Relaxed structures: I41/a BaWO4(101) on P42/mnm SnO2(101)

2 cells of BaWO4(101) on 3 of SnO2(101), with [010] along [10-1]; the film is strained by +3.6% and +2.2% in the plane and −2.4% along its normal. The learned potential PET-MAD placed the film on the substrate, for up to three pairs of terminations. DFT then relaxed up to 6 Å on each side of the interface, with the rest of the substrate held and the rest of the film rigid, and the same atoms of each slab alone.

The strained slab of I41/a BaWO4(101) alone (16 Ba, 64 O and 16 W atoms), relaxed in r2SCAN+rVV10:
96
Lattice="0 5.7317 0 -14.2559 0 0 0 0 32" pbc="T T F"
O -4.512 1.615 6.765
O -11.643 4.485 6.763
Ba -13.766 2.785 6.9
Ba -6.638 5.65 6.901
O -9.226 0.362 6.971
O -2.099 3.228 6.972
O -0.754 0.472 7.542
O -7.882 3.337 7.541
W -3.619 2.775 7.764
W -10.748 5.643 7.763
O -11.792 1.365 7.984
O -4.666 4.226 7.985
O -6.494 1.364 9.015
O -13.622 4.23 9.014
W -7.626 2.745 9.182
W -0.498 5.611 9.182
O -3.257 2.072 9.373
O -10.388 4.939 9.373
O -9.128 2.133 9.931
O -2 4.999 9.931
O -14.114 1.262 10.123
O -6.987 4.129 10.123
Ba -11.766 2.78 10.374
Ba -4.638 5.646 10.374
Ba -1.713 2.796 11.617
Ba -8.841 5.662 11.617
O -6.498 1.514 11.815
O -13.626 4.38 11.815
O -11.558 0.602 12.079
O -4.43 3.468 12.079
O -3.254 0.646 12.553
O -10.382 3.512 12.553
W -5.894 2.823 12.861
W -13.022 5.689 12.861
O -14.21 1.28 13.115
O -7.082 4.145 13.115
O -8.813 1.461 13.885
O -1.685 4.327 13.885
W -9.995 2.788 14.14
W -2.867 5.654 14.14
O -5.512 2.099 14.45
O -12.64 4.965 14.45
O -11.46 2.147 14.925
O -4.332 5.012 14.925
O -2.259 1.23 15.185
O -9.386 4.096 15.185
Ba -14.18 2.811 15.38
Ba -7.052 5.677 15.38
Ba -4.083 2.796 16.616
Ba -11.211 5.662 16.616
O -8.868 1.514 16.813
O -1.74 4.38 16.813
O -13.928 0.602 17.078
O -6.801 3.468 17.078
O -5.625 0.646 17.551
O -12.753 3.512 17.551
W -8.265 2.823 17.86
W -1.137 5.689 17.86
O -2.324 1.28 18.113
O -9.452 4.145 18.113
O -11.183 1.461 18.884
O -4.055 4.327 18.884
W -12.366 2.788 19.139
W -5.238 5.654 19.139
O -7.882 2.099 19.448
O -0.754 4.965 19.448
O -13.83 2.147 19.924
O -6.702 5.012 19.924
O -4.629 1.23 20.184
O -11.757 4.096 20.184
Ba -2.294 2.811 20.379
Ba -9.422 5.677 20.379
Ba -6.497 2.829 21.631
Ba -13.626 5.695 21.631
O -11.267 1.483 21.881
O -4.139 4.349 21.881
O -2.006 0.611 22.06
O -9.134 3.477 22.06
O -7.871 0.67 22.632
O -0.743 3.536 22.632
W -3.506 0.006 22.817
W -10.634 2.872 22.817
O -4.629 1.394 22.98
O -11.757 4.26 22.98
O -13.61 1.37 24.029
O -6.482 4.236 24.029
W -0.392 2.83 24.246
W -7.52 5.696 24.246
O -10.397 2.282 24.461
O -3.269 5.148 24.461
O -1.916 2.383 25.032
O -9.044 5.249 25.032
Ba -4.503 2.827 25.108
Ba -11.631 5.693 25.108
O -6.616 1.114 25.242
O -13.744 3.98 25.242
